Relaxed structures from a DFT study of the aqueous cleavage of the Ge-Si bond of Ge(GeH3)(SiH3)(OH)-SiH3 (a cluster model of SiGe) by HF; 3 further explicit waters

They can include metastable forms and fragments. Learned potentials proposed many of the starting structures.

The reactants' complex (1 F, 2 Ge, 17 H, 4 O and 2 Si atoms, singlet), relaxed in B3LYP-D4 in a continuum of water:
26
pbc="F F F"
O 0.758 1.084 0.591
Ge -0.391 -0.191 1.354
Si 1.069 -1.557 2.684
Ge -1.45 -1.414 -0.486
Si -1.906 1.183 2.607
F -0.159 2.779 -0.783
O -0.525 1.547 -3.17
O 2.662 -0.116 -0.821
O 1.265 -0.536 -3.118
H 0.249 2.013 -0.156
H 2.108 -2.161 1.811
H 1.727 -0.738 3.734
H 0.275 -2.636 3.324
H -0.412 -2.284 -1.221
H -2.548 -2.328 0.093
H -2.087 -0.428 -1.483
H -2.868 0.302 3.318
H -1.155 1.996 3.597
H -2.648 2.084 1.69
H -0.427 2.023 -2.314
H -1.409 1.152 -3.128
H 0.606 0.204 -3.146
H 2.844 -0.982 -0.424
H 1.5 0.647 0.076
H 2.189 -0.313 -1.672
H 0.732 -1.331 -2.959

The products' complex (1 F, 2 Ge, 17 H, 4 O and 2 Si atoms, singlet), relaxed in B3LYP-D4 in a continuum of water:
26
pbc="F F F"
O -0.496 0.333 -2.095
Ge -1.613 0.598 -0.694
Si -1.121 2.815 0.103
Ge -1.857 -1.426 0.667
Si 1.03 0.652 2.908
F -3.22 0.786 -1.534
O -0.028 -2.323 -2.456
O 2.028 -2.051 -0.647
O 2.146 0.628 -1.31
H 1.207 0.631 -1.615
H 0.297 2.859 0.535
H -2.014 3.132 1.242
H -1.345 3.769 -1.011
H -2.448 -2.542 -0.209
H -0.472 -1.832 1.197
H -2.797 -1.11 1.842
H 1.179 -0.51 3.818
H 1.585 1.867 3.556
H -0.408 0.866 2.614
H 0.344 -2.561 -3.318
H 0.739 -2.331 -1.831
H 1.613 -2.111 0.227
H 2.146 -1.081 -0.802
H -0.396 -0.632 -2.313
H 2.147 1.184 -0.516
H 1.754 0.39 1.642

An intermediate (1 F, 2 Ge, 17 H, 4 O and 2 Si atoms, singlet), relaxed in B3LYP-D4 in a continuum of water:
26
pbc="F F F"
O -0.784 0.395 -0.443
Ge -0.322 -1.198 -1.18
Si -1.534 -2.993 -0.122
Ge 0 -0.804 -3.569
Si -1.696 0.031 2.621
F 1.39 -1.425 -0.537
O 0.974 2.201 -0.212
O 3.048 0.742 -0.664
O 0.853 2.729 2.322
H -1.131 0.269 0.525
H -0.916 -3.286 1.191
H -2.951 -2.589 0.029
H -1.438 -4.184 -1.004
H -1.369 -0.513 -4.203
H 0.939 0.404 -3.719
H 0.628 -2.06 -4.193
H -1.015 1.08 3.512
H -1.322 -1.182 3.46
H -3.107 0.234 3.155
H 0.229 1.486 -0.348
H 0.948 2.444 0.779
H 0.563 3.633 2.522
H 2.584 -0.123 -0.681
H 3.414 0.855 -1.556
H 1.849 1.703 -0.394
H 0.164 2.15 2.71
